Crystal record: RaCu2Cl6 (Immm)

This crystal was derived from RaAg2Cl6 (Immm; itself a constructed crystal) by replacing Ag by Cu.

Our DFT code relaxed the cell in PBEsol, with our DFT code's soft PAW datasets, plane waves to 540 eV, Gaussian smearing of 0.1 eV. A copy was also relaxed with the hybrid HSE06 (our DFT code) and the machine-learned potential PET-MAD-S 1.6.

Computing times, on virtual CPUs of a shared AMD EPYC server
Method | k-points | One run
PBEsol (our DFT code) | 6×6×6 | 67 s on 1 CPU
r2SCAN (our DFT code) | 6×6×6 | 47 s on 1 CPU
HSEsol (our DFT code) | 6×6×6 | 63 s on 8 CPUs
HSE06 (our DFT code) | 6×6×6 | 44 s on 12 CPUs
PET-MAD-S 1.6 | n/a | under 1 s on 1 CPU
One run is the wall time to compute the 9-atom cell from scratch, at fixed geometry with those k-points, plus any analysis of its bands, orbitals and charges, which differs between methods.

PBEsol: This metal's shear constants change too much with the k-mesh or smearing to give. HSE06 tends to make a metal's bands too wide and its moments too large, so a GGA is often nearer to measurement. The density of states is a broadened average over interpolated bands, and can be 20% or more from the value at the Fermi level itself.

The crystal is orthorhombic (Immm). Its primitive cell in extended XYZ format, in Å:
9
Lattice="-5.0967 0 0 0 5.421 0 2.5484 -2.7105 -7.7744" pbc="T T T"
Cl -2.548 2.71 -6.009
Cl 0 0 -1.765
Cl -2.548 2.71 -1.666
Cl 0 0 -6.108
Cl 0 2.71 -3.933
Cl -2.548 0 -3.842
Cu -2.548 2.71 -3.838
Cu 0 0 -3.936
Ra -2.548 0 0

Formation energy (eV/atom): PBEsol gives −1.164, HSE06 gives −1.188, PET-MAD-S 1.6 gives −1.381
Volume per atom (Å³): PBEsol gives 23.87, HSE06 gives 25.95, PET-MAD-S 1.6 gives 24.74
Bulk modulus (GPa): PBEsol gives 37
Density of states at E_F (states/eV per atom): PBEsol gives 0.52, HSE06 gives 0.16
Highest phonon at Γ (cm⁻¹): PBEsol gives 370, HSE06 gives 365, PET-MAD-S 1.6 gives 344

It has no band gap in PBEsol, and the states at the Fermi level are mainly Cl p and Cu d. It has none in HSEsol or HSE06 either. SOGGA11 in the program VASP has no result, as its relaxation didn't settle in 14 steps.

At 0 K, PET-MAD-S 1.6 finds it unstable, with imaginary vibration at the zone centre (down to 28i cm⁻¹).